Relaxed crystal structures

LaPO4 (P6222), relaxed in r2SCAN+rVV10:
{"group": "P6_222", "cell": {"a": 7.211, "c": 6.445}, "sites": [["La", "3c", 0.5, 0, 0], ["P", "3d", 0.5, 0, 0.5], ["O", "12k", 0.1361, 0.4471, 0.3123]]}

PbSO4 (Pnma), relaxed in r2SCAN+rVV10:
{"group": "Pnma", "cell": {"a": 8.409, "b": 5.364, "c": 6.922}, "sites": [["Pb", "4c", 0.186, 0.25, 0.1665], ["S", "4c", 0.0656, 0.25, 0.684], ["O", "4c", 0.1985, 0.25, 0.544], ["O", "4c", 0.4098, 0.25, 0.9096], ["O", "8d", 0.081, 0.025, 0.8096]]}

HoTaO4 (P2/c), relaxed in r2SCAN+rVV10:
{"group": "P2/c", "cell": {"a": 5.087, "b": 5.411, "c": 5.271, "beta": 96.41}, "sites": [["Ho", "2e", 0, 0.234, 0.25], ["Ta", "2f", 0.5, 0.6965, 0.25], ["O", "4g", 0.2503, 0.0802, 0.5967], ["O", "4g", 0.2667, 0.4375, 0.9922]]}

LaTaO4 (P2/c), relaxed in r2SCAN+rVV10:
{"group": "P2/c", "cell": {"a": 5.311, "b": 5.687, "c": 5.468, "beta": 96.68}, "sites": [["La", "2e", 0, 0.234, 0.25], ["Ta", "2f", 0.5, 0.6822, 0.25], ["O", "4g", 0.2598, 0.0993, 0.6149], ["O", "4g", 0.2794, 0.4385, 0.9934]]}

LaVO4 (P21/c), relaxed in r2SCAN+rVV10:
{"group": "P2_1/c", "cell": {"a": 6.701, "b": 7.257, "c": 8.368, "beta": 125.85}, "sites": [["La", "4e", 0.1729, 0.1572, 0.2771], ["V", "4e", 0.3151, 0.666, 0.1992], ["O", "4e", 0.1111, 0.655, 0.614], ["O", "4e", 0.1839, 0.0013, 0.7558], ["O", "4e", 0.3412, 0.6073, 0.0163], ["O", "4e", 0.3881, 0.2219, 0.118]]}
